Relaxed structures: F-43m ZnS(110) on Fm-3m AgCl(110)

3 cells of ZnS(110) on 3 of AgCl(110), with [1-1-2] along [1-1-2]; the film is strained by +2.5% and +2.5% in the plane and −1.6% along its normal. The learned potential PET-MAD placed the film on the substrate, for up to three pairs of terminations. DFT then relaxed up to 6 Å on each side of the interface, with the rest of the substrate held and the rest of the film rigid, and the same atoms of each slab alone.

The interface (36 Ag, 36 Cl, 30 S and 30 Zn atoms), relaxed in r2SCAN+rVV10:
132
Lattice="3.8906 5.5021 0 -7.7811 5.5021 0 0 0 56" pbc="T T F"
Cl -5.828 5.523 7.593
Cl -1.937 5.523 7.593
Cl 1.954 5.523 7.593
Ag -1.95 2.767 7.915
Ag 1.941 2.767 7.915
Ag -1.95 8.269 7.915
Ag 0.01 0.016 9.484
Ag -3.881 5.519 9.484
Ag 0.01 5.518 9.484
Cl -3.894 2.769 9.714
Cl -0.003 2.769 9.714
Cl -3.894 8.272 9.714
Cl -5.828 5.508 11.568
Cl -1.937 5.508 11.568
Cl 1.954 5.508 11.568
Ag -1.95 2.75 11.658
Ag 1.94 2.75 11.658
Ag -1.95 8.252 11.658
Ag 0 0 13.557
Cl -3.891 2.751 13.557
Cl 0 2.751 13.557
Ag -3.891 5.502 13.557
Ag 0 5.502 13.557
Cl -3.891 8.253 13.557
Ag -1.945 2.751 15.502
Ag 1.945 2.751 15.502
Cl -5.836 5.502 15.502
Cl -1.945 5.502 15.502
Cl 1.945 5.502 15.502
Ag -1.945 8.253 15.502
Ag 0 0 17.448
Cl -3.891 2.751 17.448
Cl 0 2.751 17.448
Ag -3.891 5.502 17.448
Ag 0 5.502 17.448
Cl -3.891 8.253 17.448
Ag -1.945 2.751 19.393
Ag 1.945 2.751 19.393
Cl -5.836 5.502 19.393
Cl -1.945 5.502 19.393
Cl 1.945 5.502 19.393
Ag -1.945 8.253 19.393
Ag 0 0 21.338
Cl -3.891 2.751 21.338
Cl 0 2.751 21.338
Ag -3.891 5.502 21.338
Ag 0 5.502 21.338
Cl -3.891 8.253 21.338
Ag -1.945 2.751 23.283
Ag 1.945 2.751 23.283
Cl -5.836 5.502 23.283
Cl -1.945 5.502 23.283
Cl 1.945 5.502 23.283
Ag -1.945 8.253 23.283
Cl -3.868 2.89 25.133
Cl -0.034 2.576 25.225
Ag -0.042 5.604 25.183
Cl -3.867 8.28 25.219
Ag -3.806 5.589 25.344
Ag -3.861 10.894 25.336
Ag -1.725 3.447 26.822
Ag -1.929 8.779 27.114
Cl 1.749 5.066 27.163
Cl -5.729 5.902 27.225
Cl -1.692 6.135 27.321
Ag 0.944 2.694 27.831
Cl -3.374 3.513 28.67
Ag 0.239 6.407 29.094
Ag -4.072 5.932 29.349
Cl -0.534 1.423 29.585
Ag 2.338 4.484 29.637
Cl -3.273 8.43 29.556
S -5.361 5.44 31.469
S -0.263 7.18 31.469
Zn -2.046 8.695 31.543
Zn 0.617 1.36 31.591
S 1.132 3.644 31.584
Zn -0.617 5.027 31.985
Zn -2.787 2.149 33.307
Zn -4.12 5.912 33.34
S -0.834 0.852 33.355
Zn 2.483 4.077 33.412
S -2.249 4.442 33.415
S -3.438 8.167 33.359
Zn 0.469 1.307 35.247
S 1.082 3.588 35.245
S -5.411 5.414 35.245
S -0.217 7.226 35.227
Zn -2.123 8.628 35.236
Zn -0.843 4.954 35.261
S -0.871 0.822 37.107
Zn -2.785 2.208 37.107
Zn 2.403 4.042 37.107
S -2.168 4.49 37.107
Zn -4.082 5.876 37.107
S -3.465 8.158 37.107
Zn 0.457 1.291 38.975
S 1.074 3.573 38.975
Zn -0.84 4.959 38.975
S -5.41 5.407 38.975
S -0.223 7.241 38.975
Zn -2.136 8.627 38.975
S -0.871 0.822 40.843
Zn -2.785 2.208 40.843
Zn 2.403 4.042 40.843
S -2.168 4.49 40.843
Zn -4.082 5.876 40.843
S -3.465 8.158 40.843
Zn 0.457 1.291 42.712
S 1.074 3.573 42.712
Zn -0.84 4.959 42.712
S -5.41 5.407 42.712
S -0.223 7.241 42.712
Zn -2.136 8.627 42.712
S -0.856 0.829 44.594
Zn -2.775 2.213 44.554
Zn 2.412 4.047 44.554
S -2.153 4.497 44.594
Zn -4.072 5.881 44.554
S -3.449 8.165 44.594
S 1.077 3.576 46.44
S -5.407 5.41 46.44
S -0.22 7.244 46.44
Zn 0.463 1.295 46.517
Zn -0.834 4.963 46.517
Zn -2.131 8.631 46.517
Zn -2.42 2.341 47.864
Zn 2.767 4.175 47.864
Zn -3.717 6.009 47.864
S -0.803 0.849 48.401
S -2.1 4.517 48.401
S -3.397 8.185 48.401

The strained slab of F-43m ZnS(110) alone (30 S and 30 Zn atoms), relaxed in r2SCAN+rVV10:
60
Lattice="3.8906 5.5021 0 -7.7811 5.5021 0 0 0 30.24" pbc="T T F"
S 1.139 3.601 6.628
S -5.346 5.434 6.629
S -0.157 7.269 6.629
Zn 0.82 1.425 7.165
Zn -0.477 5.093 7.168
Zn -1.776 8.76 7.166
Zn -2.781 2.213 8.511
Zn 2.407 4.046 8.51
Zn -4.078 5.881 8.51
S -0.87 0.825 8.59
S -2.168 4.494 8.591
S -3.465 8.162 8.591
S 1.089 3.581 10.436
S -5.395 5.415 10.438
S -0.208 7.249 10.437
Zn 0.466 1.298 10.473
Zn -0.831 4.965 10.474
Zn -2.127 8.634 10.474
S -0.873 0.823 12.317
Zn -2.787 2.209 12.317
Zn 2.401 4.043 12.317
S -2.17 4.491 12.317
Zn -4.084 5.877 12.317
S -3.467 8.159 12.317
Zn 0.455 1.292 14.186
S 1.072 3.574 14.186
Zn -0.842 4.96 14.186
S -5.412 5.408 14.186
S -0.225 7.242 14.186
Zn -2.138 8.628 14.186
S -0.873 0.823 16.054
Zn -2.787 2.209 16.054
Zn 2.401 4.043 16.054
S -2.17 4.491 16.054
Zn -4.084 5.877 16.054
S -3.467 8.159 16.054
Zn 0.455 1.292 17.923
S 1.072 3.574 17.923
Zn -0.842 4.96 17.923
S -5.412 5.408 17.923
S -0.225 7.242 17.923
Zn -2.138 8.628 17.923
S -0.858 0.83 19.805
Zn -2.777 2.214 19.764
Zn 2.41 4.048 19.764
S -2.155 4.498 19.805
Zn -4.074 5.882 19.764
S -3.451 8.166 19.805
Zn 0.461 1.296 21.728
S 1.075 3.576 21.651
Zn -0.836 4.964 21.728
S -5.409 5.41 21.651
S -0.222 7.244 21.651
Zn -2.133 8.632 21.728
Zn -2.422 2.342 23.075
Zn 2.765 4.176 23.075
Zn -3.719 6.01 23.075
S -0.805 0.849 23.612
S -2.102 4.518 23.612
S -3.399 8.186 23.612
